Relaxed point defects in SrY2O4 (Pnma)

Each is one defect in a periodic cell, named by the atoms that it adds and removes. Nearby atoms may have rearranged, and its site needn't be the most stable one. Unless it was free, the lattice is the bulk crystal's, which may come from another functional.

O in place of one Y atom (O49Sr12Y23, charge +1, atomic moments summing to 1.7 μB), loosely relaxed in r2SCAN:
84
Lattice="10.0724 0 0 0 10.2278 0 0 0 11.9203" pbc="T T T"
O 1.251 5.957 0.191
O 1.248 2.776 0.363
O 1.249 9.139 0.363
O 4.302 2.52 0.901
O 4.27 5.956 0.915
O 4.303 9.393 0.902
Y 9.284 2.591 1.31
Y 5.8 4.243 1.339
Y 9.285 5.957 1.309
Y 5.8 7.669 1.34
Y 9.285 9.322 1.31
Y 5.839 0.843 1.375
Sr 2.346 0.844 1.45
Sr 2.515 4.261 1.839
Sr 2.515 7.654 1.838
O 7.164 5.956 2.044
O 7.158 2.589 2.14
O 7.157 9.324 2.14
O 9.965 0.844 2.476
O 9.851 4.281 2.619
O 9.851 7.634 2.619
O 4.997 0.843 3.435
O 4.867 4.268 3.385
O 4.865 7.646 3.385
O 2.134 2.577 3.894
O 2.122 5.957 3.922
O 2.134 9.339 3.893
Sr 7.515 0.842 4.169
Sr 7.532 4.267 4.153
Sr 7.533 7.647 4.152
Y 0.821 0.844 4.526
Y 4.276 2.543 4.624
Y 0.774 4.262 4.645
Y 0.775 7.654 4.645
Y 4.275 9.371 4.624
Y 4.264 5.957 4.679
O 9.311 2.539 4.986
O 9.311 9.376 4.988
O 9.354 5.958 5.12
O 6.319 5.957 5.744
O 6.346 2.562 5.751
O 6.345 9.351 5.751
O 3.789 0.844 6.188
O 3.792 4.241 6.224
O 3.791 7.673 6.224
O 0.726 0.845 6.814
O 0.73 4.162 6.954
O 0.73 7.751 6.954
Y 9.235 2.504 7.15
Y 9.236 9.409 7.152
Y 5.805 0.843 7.278
Y 5.835 4.256 7.28
Y 5.834 7.658 7.28
Y 9.324 5.956 7.367
Sr 2.577 2.512 7.709
Sr 2.576 9.404 7.71
Sr 2.559 5.958 7.776
O 7.94 0.843 8
O 8.003 4.206 8.099
O 8.003 7.707 8.098
O 5.253 2.556 8.568
O 5.207 5.957 8.551
O 5.253 9.357 8.568
O 0.151 2.033 9.412
O 0.197 5.957 9.379
O 0.155 9.873 9.408
O 3.088 0.844 9.701
O 2.899 4.234 9.81
O 2.9 7.68 9.81
O 0.598 0.842 10.019
Sr 7.511 2.567 10.085
Sr 7.512 9.346 10.083
Sr 7.587 5.957 10.163
Y 4.24 2.579 10.58
Y 4.27 5.958 10.593
Y 4.24 9.335 10.581
Y 0.819 4.221 10.683
Y 0.819 7.695 10.683
O 5.891 0.842 10.993
O 5.778 4.259 10.998
O 5.778 7.655 10.998
O 8.811 4.227 11.627
O 8.811 7.686 11.627
O 8.259 0.842 11.829

O in place of one Y atom (O49Sr12Y23, charge -1), loosely relaxed in r2SCAN:
84
Lattice="10.0724 0 0 0 10.2278 0 0 0 11.9203" pbc="T T T"
O 1.227 2.592 0.179
O 1.239 5.971 0.176
O 1.227 9.349 0.209
O 4.274 2.619 0.905
O 4.29 5.969 0.905
O 4.292 9.309 0.897
Y 9.247 2.573 1.245
Y 5.807 4.259 1.326
Y 9.305 5.992 1.299
Y 5.824 7.669 1.308
Y 9.252 9.407 1.273
Y 5.673 0.855 1.385
Sr 2.481 4.253 1.739
Sr 2.522 7.683 1.692
O 7.132 2.55 2.046
O 7.187 5.972 2.027
O 7.13 9.394 2.036
Sr 2.172 0.855 2.29
O 9.773 0.88 2.476
O 9.894 4.272 2.517
O 9.81 7.731 2.628
O 4.744 0.861 3.376
O 4.984 4.29 3.42
O 5.057 7.631 3.433
O 2.271 2.826 3.749
O 2.351 9.06 3.677
O 2.116 5.977 3.879
Sr 7.848 1.005 4.114
Sr 7.514 7.669 4.116
Sr 7.484 4.346 4.165
Y 4.255 2.578 4.643
Y 0.742 4.156 4.571
Y 4.237 5.962 4.631
Y 0.877 7.696 4.586
Y 4.301 9.355 4.616
O 9.314 6.05 5.014
O 9.121 2.827 5.106
O 9.495 9.666 5.215
O 0.716 0.177 5.432
O 6.464 9.345 5.738
O 6.296 2.564 5.761
O 6.311 5.974 5.751
O 3.814 0.82 6.221
O 3.789 4.274 6.234
O 3.783 7.672 6.209
O 0.683 0.743 6.818
O 0.769 4.259 6.864
O 0.721 7.693 6.867
Y 5.839 0.85 7.241
Y 9.227 2.612 7.247
Y 9.314 5.941 7.23
Y 5.812 4.253 7.278
Y 5.82 7.658 7.274
Y 9.208 9.284 7.456
Sr 2.557 2.561 7.721
Sr 2.532 5.956 7.735
Sr 2.571 9.347 7.695
O 7.958 0.853 8.08
O 7.954 4.26 8.07
O 7.935 7.617 8.106
O 5.185 5.966 8.535
O 5.212 9.372 8.539
O 5.218 2.541 8.555
O 0.286 2.5 9.212
O 0.183 5.973 9.284
O 0.184 9.399 9.32
O 2.916 0.844 9.778
O 2.911 4.261 9.802
O 2.902 7.673 9.814
Sr 7.529 2.543 10.121
Sr 7.582 5.963 10.117
Sr 7.508 9.397 10.199
Y 0.762 4.248 10.536
Y 0.826 0.861 10.645
Y 4.236 2.548 10.597
Y 4.262 5.964 10.57
Y 0.767 7.665 10.582
Y 4.232 9.382 10.584
O 5.75 0.851 11.021
O 5.779 4.263 10.978
O 5.786 7.665 10.971
O 8.803 0.868 11.582
O 8.797 4.277 11.607
O 8.787 7.672 11.641

O in place of one Y atom (O49Sr12Y23, charge -3), loosely relaxed in r2SCAN:
84
Lattice="10.0724 0 0 0 10.2278 0 0 0 11.9203" pbc="T T T"
O 1.22 2.579 0.241
O 1.224 5.975 0.208
O 1.211 9.357 0.2
O 4.279 2.641 0.901
O 4.275 5.976 0.895
O 4.278 9.311 0.88
Y 9.232 9.39 1.245
Y 9.229 2.564 1.257
Y 5.813 4.27 1.322
Y 9.273 5.979 1.313
Y 5.805 7.691 1.318
Y 5.673 0.861 1.403
Sr 2.468 7.629 1.618
Sr 2.491 4.265 1.759
O 7.158 5.98 2.028
O 7.115 9.402 2.036
O 7.114 2.554 2.053
Sr 2.168 0.908 2.278
O 9.788 0.856 2.472
O 9.858 4.258 2.54
O 9.868 7.707 2.534
O 4.611 0.867 3.332
O 4.968 4.313 3.402
O 4.988 7.668 3.415
O 2.337 8.975 3.498
O 2.267 2.87 3.738
O 2.103 5.99 3.86
Sr 8.054 0.86 4.204
Sr 7.491 4.286 4.181
Sr 7.472 7.659 4.169
Y 4.248 2.597 4.646
Y 0.745 4.197 4.597
Y 4.207 5.993 4.622
Y 0.712 7.763 4.613
Y 4.28 9.402 4.666
O 1.987 9.791 4.708
O 9.321 5.995 5.021
O 9.163 2.804 5.122
O 9.103 9.123 5.139
O 6.283 2.606 5.735
O 6.303 5.986 5.748
O 6.25 9.387 5.74
O 3.793 4.301 6.218
O 3.799 7.671 6.204
O 3.872 0.942 6.265
O 0.806 4.287 6.899
O 0.791 7.664 6.915
O 0.753 0.879 7.167
Y 5.867 0.89 7.231
Y 9.297 5.981 7.25
Y 9.374 2.555 7.283
Y 5.836 4.276 7.265
Y 5.837 7.696 7.274
Y 9.365 9.418 7.286
Sr 2.549 9.446 7.596
Sr 2.561 2.555 7.711
Sr 2.545 5.988 7.723
O 7.964 0.872 8.023
O 7.952 4.296 8.064
O 7.949 7.671 8.069
O 5.18 5.986 8.528
O 5.23 9.406 8.55
O 5.252 2.578 8.574
O 0.143 5.964 9.324
O 0.08 2.601 9.419
O 0.051 9.369 9.417
O 2.911 0.875 9.806
O 2.905 4.271 9.837
O 2.899 7.675 9.844
Sr 7.573 2.57 10.088
Sr 7.585 5.978 10.106
Sr 7.559 9.398 10.093
Y 0.787 0.864 10.6
Y 4.258 2.56 10.594
Y 0.767 4.274 10.602
Y 4.273 5.975 10.561
Y 0.745 7.682 10.561
Y 4.24 9.398 10.57
O 5.747 0.865 11.035
O 5.792 4.288 10.979
O 5.786 7.671 10.967
O 8.784 0.869 11.602
O 8.766 7.657 11.643
O 8.77 4.293 11.654

O in place of one Y atom (O49Sr12Y23, charge -5), relaxed in r2SCAN:
84
Lattice="10.0724 0 0 0 10.2278 0 0 0 11.9203" pbc="T T T"
O 1.271 2.684 0.08
O 1.305 6.011 0.127
O 1.226 9.325 0.084
O 4.373 2.692 0.833
O 4.374 9.321 0.827
O 4.337 6.002 0.863
Y 9.337 2.583 1.217
Y 9.337 9.441 1.245
Y 5.637 0.893 1.346
Y 5.874 4.303 1.265
Y 9.398 6.003 1.258
Y 5.886 7.702 1.278
Sr 2.527 4.134 1.73
Sr 2.52 7.879 1.715
O 7.173 9.442 1.913
O 7.18 2.602 1.953
O 7.257 5.982 1.98
O 9.674 0.914 2.493
O 10.029 4.266 2.453
O 9.966 7.728 2.49
O 5.007 4.315 3.334
O 5.081 0.894 3.449
O 5.042 7.695 3.359
O 2.317 2.865 3.837
O 2.17 6.017 3.857
O 2.292 9.111 3.872
Sr 7.686 0.901 4.085
Sr 7.564 4.306 4.127
Sr 7.602 7.719 4.121
Sr 1.046 0.889 4.405
Y 4.335 2.615 4.575
Y 0.821 4.299 4.579
Y 4.287 6.012 4.597
Y 0.758 7.706 4.571
Y 4.336 9.39 4.609
O 9.396 5.891 4.869
O 9.399 9.453 4.91
O 9.281 2.713 5
O 6.266 5.841 5.642
O 6.347 2.616 5.714
O 6.303 9.545 5.679
O 3.782 0.91 6.132
O 3.813 4.297 6.186
O 3.934 7.693 6.183
O 8.111 7.662 6.331
O 0.823 4.287 6.836
O 0.87 7.694 6.836
O 0.796 0.918 6.897
Y 5.851 0.891 7.209
Y 9.369 2.558 7.207
Y 5.849 4.307 7.237
Y 9.264 6.069 7.21
Y 6.108 7.709 7.228
Y 9.263 9.337 7.184
Sr 2.564 2.589 7.666
Sr 2.593 6.021 7.672
Sr 2.538 9.427 7.663
O 7.964 0.894 7.993
O 7.98 4.3 8.015
O 5.225 2.589 8.508
O 5.266 6.023 8.506
O 5.286 9.412 8.502
O 7.999 7.737 8.675
O 0.259 5.984 9.215
O 0.286 9.46 9.238
O 0.18 2.586 9.295
O 2.98 0.89 9.738
O 2.961 4.304 9.749
O 2.94 7.711 9.77
Sr 7.638 2.594 10.054
Sr 7.596 5.993 10.157
Sr 7.602 9.458 10.169
Y 4.288 2.593 10.544
Y 0.816 4.306 10.509
Y 4.287 6.015 10.534
Y 0.745 7.718 10.479
Y 4.306 9.407 10.517
Y 0.894 0.891 10.606
O 5.816 4.299 10.922
O 5.787 0.912 10.972
O 5.797 7.688 10.963
O 8.899 0.914 11.565
O 8.842 4.311 11.597
O 8.83 7.684 11.674

O in place of one Y atom (O49Sr12Y23, charge -2, atomic moments summing to 0.9 μB), loosely relaxed in r2SCAN:
84
Lattice="10.0724 0 0 0 10.2278 0 0 0 11.9203" pbc="T T T"
O 1.229 2.58 0.185
O 1.24 5.963 0.17
O 1.231 9.356 0.191
O 4.269 2.615 0.907
O 4.279 5.968 0.904
O 4.277 9.325 0.901
Y 9.249 2.562 1.25
Y 5.802 4.261 1.323
Y 9.294 5.974 1.284
Y 5.805 7.677 1.32
Y 9.254 9.382 1.257
Y 5.689 0.855 1.408
Sr 2.477 4.259 1.744
Sr 2.483 7.675 1.727
O 7.13 2.551 2.043
O 7.172 5.969 2.008
O 7.131 9.39 2.038
Sr 2.201 0.86 2.256
O 9.792 0.859 2.462
O 9.884 4.26 2.509
O 9.874 7.688 2.532
O 4.68 0.862 3.354
O 4.976 4.3 3.413
O 4.989 7.645 3.416
O 2.269 2.835 3.747
O 2.288 9.092 3.687
O 2.107 5.981 3.87
Sr 7.989 0.881 4.167
Sr 7.49 4.295 4.158
Sr 7.493 7.657 4.152
Y 4.247 2.581 4.636
Y 0.744 4.181 4.571
Y 4.211 5.975 4.628
Y 0.777 7.778 4.586
Y 4.243 9.368 4.626
O 9.305 5.986 5.005
O 9.16 2.786 5.113
O 9.141 9.176 5.129
O 1.082 0.255 5.747
O 6.284 9.364 5.741
O 6.292 2.586 5.753
O 6.299 5.975 5.751
O 3.813 0.872 6.236
O 3.787 4.284 6.232
O 3.775 7.671 6.222
O 0.779 4.277 6.874
O 0.77 7.647 6.896
O 0.804 0.892 6.988
Y 5.841 0.859 7.218
Y 9.314 5.978 7.219
Y 9.243 2.649 7.257
Y 5.814 4.271 7.269
Y 5.815 7.682 7.26
Y 9.269 9.308 7.3
Sr 2.59 2.604 7.742
Sr 2.532 5.976 7.723
Sr 2.579 9.366 7.716
O 7.985 0.857 7.992
O 7.949 4.286 8.06
O 7.951 7.673 8.054
O 5.204 5.978 8.545
O 5.235 2.556 8.561
O 5.231 9.391 8.555
O 0.239 2.525 9.25
O 0.155 5.966 9.298
O 0.19 9.391 9.3
O 2.927 0.855 9.799
O 2.913 4.264 9.816
O 2.911 7.674 9.819
Sr 7.542 2.545 10.109
Sr 7.583 5.97 10.098
Sr 7.547 9.393 10.123
Y 0.815 0.852 10.618
Y 4.253 2.552 10.603
Y 0.761 4.253 10.553
Y 4.267 5.969 10.57
Y 0.762 7.674 10.564
Y 4.252 9.385 10.594
O 5.763 0.858 11.032
O 5.789 4.268 10.981
O 5.789 7.67 10.98
O 8.806 0.86 11.576
O 8.785 4.263 11.601
O 8.784 7.67 11.616

O in place of one Y atom (O49Sr12Y23, charge -4, atomic moments summing to 0.9 μB), loosely relaxed in r2SCAN:
84
Lattice="10.0724 0 0 0 10.2278 0 0 0 11.9203" pbc="T T T"
O 1.254 2.682 0.092
O 1.308 6.009 0.132
O 1.232 9.327 0.095
O 4.383 2.691 0.818
O 4.384 9.321 0.825
O 4.345 6.005 0.86
Y 9.326 2.581 1.223
Y 9.332 9.437 1.245
Y 5.645 0.896 1.343
Y 5.878 4.306 1.259
Y 9.391 6.004 1.253
Y 5.889 7.7 1.274
Sr 2.531 4.126 1.723
Sr 2.525 7.88 1.711
O 7.176 9.426 1.939
O 7.177 2.605 1.955
O 7.258 5.993 1.997
O 9.657 0.907 2.499
O 9.998 4.275 2.467
O 9.961 7.723 2.489
O 5.007 4.313 3.333
O 5.084 0.902 3.445
O 5.043 7.695 3.359
O 2.302 2.869 3.849
O 2.158 6.01 3.849
O 2.283 9.125 3.857
Sr 7.674 0.901 4.078
Sr 7.557 4.303 4.121
Sr 7.582 7.713 4.165
Sr 1.028 0.891 4.398
Y 4.33 2.615 4.576
Y 0.805 4.302 4.568
Y 4.276 6.005 4.572
Y 0.782 7.705 4.568
Y 4.324 9.404 4.577
O 9.368 5.938 4.917
O 9.366 9.397 4.936
O 9.278 2.717 5.003
O 6.266 5.892 5.639
O 6.351 2.618 5.712
O 6.287 9.504 5.668
O 3.791 0.907 6.131
O 3.828 4.305 6.183
O 3.908 7.695 6.178
O 8.108 7.687 6.517
O 0.825 4.297 6.835
O 0.881 7.694 6.841
O 0.796 0.912 6.892
Y 5.86 0.892 7.194
Y 9.367 2.566 7.204
Y 5.859 4.306 7.226
Y 9.336 6.01 7.232
Y 5.962 7.713 7.212
Y 9.348 9.405 7.203
Sr 2.57 2.59 7.661
Sr 2.61 6.016 7.673
Sr 2.569 9.425 7.665
O 7.976 0.888 7.986
O 7.992 4.305 8.015
O 5.245 2.588 8.497
O 5.247 6.021 8.494
O 7.989 7.722 8.544
O 5.266 9.415 8.491
O 0.253 5.991 9.234
O 0.189 2.583 9.29
O 0.278 9.449 9.254
O 2.982 0.891 9.738
O 2.963 4.301 9.749
O 2.956 7.712 9.764
Sr 7.644 2.589 10.057
Sr 7.596 5.974 10.148
Sr 7.608 9.466 10.155
Y 4.302 2.593 10.53
Y 0.821 4.298 10.52
Y 4.287 6.013 10.542
Y 0.787 7.717 10.503
Y 4.306 9.409 10.526
Y 0.899 0.892 10.621
O 5.831 4.309 10.911
O 5.823 7.691 10.94
O 5.806 0.9 10.962
O 8.89 0.904 11.563
O 8.832 4.315 11.592
O 8.825 7.685 11.625

Sr in place of one O atom (O47Sr13Y24, charge +2), loosely relaxed in r2SCAN:
84
Lattice="10.0724 0 0 0 10.2278 0 0 0 11.9203" pbc="T T T"
O 1.285 5.966 0.225
O 1.283 2.595 0.351
O 1.283 9.338 0.353
O 4.316 2.536 0.897
O 4.286 5.966 0.923
O 4.316 9.396 0.897
Y 5.889 0.853 1.257
Y 5.818 4.267 1.301
Y 9.311 5.966 1.301
Y 5.818 7.666 1.301
Y 9.269 2.61 1.42
Y 9.269 9.322 1.422
Sr 2.504 4.273 1.791
Sr 2.504 7.658 1.791
Sr 2.648 0.852 1.881
O 7.154 2.574 2.103
O 7.173 5.966 2.068
O 7.154 9.358 2.103
O 9.927 0.853 2.57
O 9.955 4.308 2.603
O 9.958 7.624 2.601
O 4.955 0.852 3.363
O 4.934 4.253 3.373
O 4.933 7.68 3.373
O 2.21 2.541 3.891
O 2.156 5.966 3.886
O 2.21 9.392 3.891
Sr 7.546 0.852 4.096
Sr 7.531 4.326 4.1
Sr 7.53 7.607 4.1
Y 0.8 0.853 4.542
Y 4.338 2.557 4.598
Y 0.811 4.27 4.622
Y 4.285 5.966 4.603
Y 0.811 7.662 4.621
Y 4.337 9.376 4.599
O 9.301 2.591 4.845
O 9.298 9.341 4.843
O 9.346 5.967 5.074
O 6.299 5.966 5.716
O 6.528 2.592 5.832
O 6.526 9.34 5.83
O 3.807 4.27 6.14
O 3.807 7.662 6.141
O 3.882 0.853 6.188
O 0.672 4.185 6.885
O 0.669 7.75 6.885
Y 8.895 2.71 6.957
Y 8.896 9.224 6.954
Y 5.843 0.852 7.312
Y 5.814 4.319 7.283
Y 9.328 5.966 7.337
Y 5.814 7.614 7.284
Sr 2.76 2.759 7.601
Sr 2.76 9.171 7.601
Sr 2.504 5.965 7.782
O 8.054 0.852 7.952
O 7.893 4.343 8.077
O 7.893 7.591 8.077
Sr 0.717 0.851 8.378
O 5.14 2.572 8.487
O 5.052 5.966 8.506
O 5.14 9.361 8.487
O 0.208 5.966 9.343
O 10.008 2.561 9.532
O 10.009 9.373 9.538
O 2.774 0.852 9.824
O 2.875 4.241 9.791
O 2.875 7.692 9.79
Sr 7.624 2.578 10.181
Sr 7.56 5.966 10.173
Sr 7.625 9.354 10.18
Y 4.252 2.558 10.565
Y 0.761 4.262 10.625
Y 4.218 5.966 10.592
Y 0.761 7.669 10.626
Y 4.253 9.374 10.565
O 5.778 0.853 10.927
O 5.754 4.27 10.967
O 5.754 7.662 10.967
Y 0.761 0.851 11.09
O 8.787 4.268 11.732
O 8.787 7.663 11.732
O 8.74 0.852 11.828

Sr in place of one O atom (O47Sr13Y24, charge +4), loosely relaxed in r2SCAN:
84
Lattice="10.0724 0 0 0 10.2278 0 0 0 11.9203" pbc="T T T"
O 1.166 2.551 0.229
O 1.163 9.386 0.23
O 1.236 5.968 0.275
Y 6.535 0.859 0.655
O 4.457 2.318 0.971
O 4.316 5.966 0.986
O 4.45 9.597 0.962
Y 9.296 2.621 1.383
Y 5.823 4.236 1.362
Y 9.269 5.967 1.361
Y 5.824 7.689 1.358
Y 9.295 9.315 1.382
Sr 2.19 0.856 1.535
Sr 2.493 4.262 1.806
Sr 2.493 7.673 1.804
O 7.114 2.415 2.157
O 7.12 5.966 2.157
O 7.106 9.524 2.155
O 9.954 0.853 2.575
O 9.935 4.271 2.609
O 9.932 7.666 2.609
Sr 4.792 0.816 2.814
O 4.849 4.137 3.41
O 4.848 7.807 3.412
O 2.266 2.491 3.762
O 2.159 5.969 3.846
O 2.273 9.447 3.76
Sr 7.787 0.855 4.247
Sr 7.507 4.253 4.234
Sr 7.505 7.683 4.234
Y 0.93 0.854 4.635
Y 0.769 4.294 4.64
Y 4.292 5.967 4.561
Y 0.766 7.64 4.64
O 9.405 2.551 5.02
Y 4.102 2.797 4.989
O 9.347 5.968 5.049
Y 4.096 9.131 5.006
O 9.404 9.384 5.02
O 6.223 2.514 5.642
O 6.22 9.419 5.641
O 6.267 5.967 5.72
O 3.712 0.854 6.057
O 3.714 4.394 6.258
O 3.713 7.53 6.266
O 0.792 0.853 6.895
O 0.759 4.261 6.892
O 0.759 7.673 6.892
Y 5.798 0.853 7.276
Y 9.328 2.552 7.253
Y 5.82 4.309 7.333
Y 9.3 5.966 7.325
Y 5.82 7.62 7.337
Y 9.327 9.382 7.252
Sr 2.498 5.965 7.806
O 7.935 0.853 7.949
Sr 2.459 2.571 7.893
Sr 2.455 9.362 7.898
O 7.929 4.24 8.002
O 7.93 7.694 8.003
O 5.036 2.589 8.439
O 5.032 9.343 8.434
O 5.228 5.964 8.62
O 0.109 2.573 9.348
O 0.109 9.361 9.348
O 0.077 5.968 9.389
O 2.825 0.851 9.9
O 2.882 4.251 9.913
O 2.881 7.68 9.913
Sr 7.619 2.649 9.973
Sr 7.621 9.285 9.975
Sr 7.554 5.965 10.209
Y 0.693 0.853 10.55
O 5.848 0.851 10.584
Y 4.263 2.553 10.568
Y 0.742 4.284 10.648
Y 4.226 5.965 10.636
Y 0.742 7.65 10.649
Y 4.265 9.376 10.564
O 5.761 4.208 11.041
O 5.764 7.72 11.036
O 8.578 0.854 11.743
O 8.749 4.252 11.749
O 8.748 7.682 11.75

Sr in place of one O atom (O47Sr13Y24, charge -2), loosely relaxed in r2SCAN:
84
Lattice="10.0724 0 0 0 10.2278 0 0 0 11.9203" pbc="T T T"
O 1.258 5.968 0.21
O 1.25 2.6 0.295
O 1.252 9.359 0.299
O 4.299 2.56 0.918
O 4.285 5.973 0.924
O 4.309 9.383 0.913
Y 5.858 0.86 1.3
Y 5.81 4.265 1.322
Y 9.323 5.967 1.32
Y 5.839 7.675 1.302
Y 9.289 2.593 1.411
Y 9.29 9.361 1.422
Sr 2.55 0.86 1.848
Sr 2.476 4.272 1.809
Sr 2.484 7.664 1.789
O 7.157 2.581 2.089
O 7.175 5.953 2.052
O 7.156 9.377 2.085
O 9.928 0.872 2.591
O 9.982 4.299 2.582
O 9.982 7.636 2.578
O 4.935 0.864 3.365
O 4.918 4.237 3.367
O 4.965 7.665 3.361
O 2.209 2.573 3.716
O 2.243 9.354 3.706
O 2.184 5.981 3.885
Sr 7.549 4.297 4.144
Sr 7.561 7.628 4.122
Sr 7.579 0.889 4.15
Y 4.248 2.547 4.635
Y 4.298 5.951 4.598
Y 4.303 9.376 4.569
Y 0.859 0.85 4.674
Y 0.825 4.234 4.693
Y 0.823 7.719 4.673
O 9.245 9.335 4.792
O 9.244 2.672 4.917
O 9.329 5.938 5.007
O 6.358 5.938 5.738
O 6.321 2.578 5.761
O 6.444 9.381 5.786
O 3.894 7.603 6.077
O 3.76 0.809 6.164
O 3.779 4.297 6.151
O 0.721 4.416 6.94
Y 8.97 9.276 6.927
O 0.764 7.555 6.955
Y 9.135 2.646 7.111
Y 5.794 0.854 7.295
Y 5.834 4.281 7.28
Y 9.24 6.021 7.274
Y 5.917 7.622 7.273
Sr 2.865 8.95 7.563
Sr 2.688 2.841 7.703
Sr 2.45 5.928 7.763
O 7.825 0.908 8.133
Sr 1.087 0.623 8.154
O 7.865 4.32 8.153
O 7.851 7.612 8.29
O 5.127 2.585 8.523
O 5.088 5.973 8.511
O 5.153 9.333 8.519
O 0.119 2.489 9.337
O 0.1 5.966 9.394
O 9.992 9.42 9.495
O 2.866 4.288 9.846
O 2.859 7.686 9.856
O 2.863 0.892 9.976
Sr 7.602 2.546 10.099
Sr 7.592 9.384 10.083
Sr 7.565 5.964 10.161
Y 4.254 2.573 10.6
Y 0.728 4.257 10.59
Y 4.228 5.986 10.586
Y 0.706 7.689 10.595
Y 4.238 9.396 10.59
Y 0.723 0.875 10.925
O 5.769 0.869 10.976
O 5.764 4.28 10.992
O 5.744 7.67 10.988
O 8.802 4.248 11.707
O 8.748 0.881 11.808
O 8.775 7.671 11.759

Sr in place of one O atom (O47Sr13Y24, charge +3, atomic moments summing to 0.7 μB), loosely relaxed in r2SCAN:
84
Lattice="10.0724 0 0 0 10.2278 0 0 0 11.9203" pbc="T T T"
O 1.219 2.546 0.264
O 1.233 5.967 0.29
O 1.215 9.39 0.264
Y 6.633 0.859 0.536
O 4.466 2.352 0.914
O 4.451 9.559 0.913
O 4.306 5.964 0.97
Y 5.809 4.236 1.349
Y 5.81 7.689 1.345
Y 9.334 2.616 1.397
Y 9.252 5.967 1.353
Y 9.332 9.319 1.397
Sr 2.306 0.855 1.616
Sr 2.493 4.274 1.829
Sr 2.497 7.666 1.827
O 7.14 2.421 2.1
O 7.109 5.964 2.147
O 7.137 9.51 2.093
O 9.974 0.853 2.588
O 9.891 4.284 2.622
O 9.886 7.651 2.623
Sr 5.125 0.828 2.691
O 4.815 4.116 3.395
O 4.818 7.825 3.397
O 2.131 5.968 3.843
O 2.118 2.598 3.857
O 2.118 9.334 3.859
Sr 7.491 4.256 4.221
Sr 7.489 7.682 4.221
Sr 7.755 0.857 4.313
Y 0.9 0.852 4.649
Y 4.261 5.968 4.57
Y 0.747 4.291 4.654
Y 0.745 7.643 4.652
Y 4.07 2.674 4.934
Y 4.065 9.258 4.945
O 9.351 2.548 5.042
O 9.349 9.387 5.042
O 9.292 5.966 5.071
O 6.212 2.516 5.669
O 6.247 5.967 5.685
O 6.21 9.419 5.669
O 3.71 4.351 6.231
O 3.709 7.577 6.236
O 3.638 0.854 6.292
O 0.747 0.853 6.903
O 0.746 4.265 6.907
O 0.745 7.668 6.906
Y 5.76 0.853 7.324
Y 9.325 2.557 7.268
Y 5.798 4.3 7.283
Y 9.295 5.967 7.327
Y 5.798 7.631 7.286
Y 9.324 9.377 7.268
Sr 2.518 5.966 7.779
Sr 2.467 2.569 7.879
Sr 2.465 9.363 7.881
O 7.932 0.853 7.955
O 7.918 4.25 8.007
O 7.918 7.684 8.006
O 5.068 2.62 8.467
O 5.065 9.312 8.464
O 5.206 5.965 8.585
O 0.119 2.569 9.368
O 0.084 5.967 9.405
O 0.119 9.365 9.368
O 2.851 0.851 9.897
Sr 7.628 2.677 9.944
O 2.887 4.262 9.912
O 2.886 7.669 9.911
Sr 7.629 9.255 9.946
Sr 7.561 5.965 10.189
O 5.866 0.85 10.52
Y 0.728 0.853 10.578
Y 4.262 2.566 10.562
Y 4.245 5.965 10.616
Y 4.262 9.363 10.562
Y 0.757 4.281 10.657
Y 0.756 7.652 10.658
O 5.787 4.227 11.027
O 5.789 7.703 11.024
O 8.663 0.855 11.713
O 8.77 4.243 11.742
O 8.769 7.69 11.742

Sr in place of one O atom (O47Sr13Y24, charge -1, atomic moments summing to 0.5 μB), loosely relaxed in r2SCAN:
84
Lattice="10.0724 0 0 0 10.2278 0 0 0 11.9203" pbc="T T T"
O 1.265 5.957 0.2
O 1.259 2.597 0.292
O 1.256 9.351 0.321
O 4.293 2.549 0.919
O 4.282 5.969 0.924
O 4.309 9.382 0.921
Y 5.861 0.856 1.299
Y 5.805 4.261 1.314
Y 9.32 5.961 1.312
Y 5.84 7.668 1.319
Y 9.28 2.595 1.4
Y 9.283 9.348 1.432
Sr 2.484 4.27 1.793
Sr 2.497 7.659 1.786
Sr 2.566 0.853 1.866
O 7.175 5.942 2.048
O 7.154 2.579 2.089
O 7.155 9.378 2.089
O 9.937 0.876 2.578
O 9.997 4.293 2.564
O 9.99 7.623 2.566
O 4.935 0.86 3.371
O 4.916 4.245 3.365
O 4.962 7.67 3.375
O 2.212 2.565 3.781
O 2.234 9.357 3.772
O 2.185 5.98 3.876
Sr 7.547 4.305 4.125
Sr 7.579 0.881 4.153
Sr 7.569 7.625 4.153
Y 0.823 0.854 4.637
Y 4.295 2.554 4.617
Y 4.299 5.959 4.603
Y 0.804 7.686 4.639
Y 4.322 9.376 4.583
Y 0.822 4.259 4.654
O 9.293 9.339 4.78
O 9.266 2.679 4.897
O 9.35 5.912 4.982
O 6.345 5.919 5.734
O 6.352 2.578 5.776
O 6.44 9.411 5.797
O 3.783 4.294 6.139
O 3.883 7.624 6.103
O 3.757 0.83 6.191
O 0.72 4.384 6.912
O 0.754 7.617 6.916
Y 8.925 9.242 6.936
Y 9.078 2.68 7.078
Y 5.805 0.856 7.313
Y 5.824 4.296 7.285
Y 9.221 6.045 7.256
Y 5.946 7.621 7.264
Sr 2.87 8.999 7.595
Sr 2.712 2.86 7.651
Sr 2.434 5.958 7.753
O 7.849 0.906 8.148
O 7.863 4.326 8.13
Sr 1 0.688 8.222
O 7.858 7.622 8.348
O 5.109 2.588 8.517
O 5.082 5.98 8.507
O 5.153 9.33 8.512
O 0.082 2.492 9.35
O 0.128 5.965 9.36
O 10.031 9.409 9.51
O 2.864 4.265 9.819
O 2.861 7.688 9.836
O 2.846 0.851 9.939
Sr 7.599 2.551 10.108
Sr 7.606 9.38 10.116
Sr 7.558 5.966 10.169
Y 4.238 2.557 10.598
Y 0.729 4.256 10.578
Y 4.223 5.976 10.58
Y 0.713 7.668 10.605
Y 4.255 9.381 10.595
Y 0.734 0.853 10.975
O 5.764 0.866 10.973
O 5.746 4.267 10.986
O 5.741 7.66 11
O 8.801 4.248 11.698
O 8.75 0.871 11.812
O 8.781 7.667 11.756
